Relaxed crystal structures

Sr2Ge (Pnma), relaxed in r2SCAN+rVV10:
{"group": "Pnma", "cell": {"a": 8.092, "b": 5.144, "c": 9.545}, "sites": [["Sr", "4c", 0.0175, 0.25, 0.1751], ["Sr", "4c", 0.1517, 0.25, 0.5793], ["Ge", "4c", 0.2531, 0.25, 0.8995]]}

Mg2CdTe3 (I-4m2), relaxed in r2SCAN+rVV10:
{"group": "I-4m2", "cell": {"a": 4.582, "c": 19.313}, "sites": [["Cd", "2a", 0, 0, 0], ["Mg", "4e", 0, 0, 0.3326], ["Te", "4f", 0, 0.5, 0.0855], ["Te", "2d", 0, 0.5, 0.75]]}
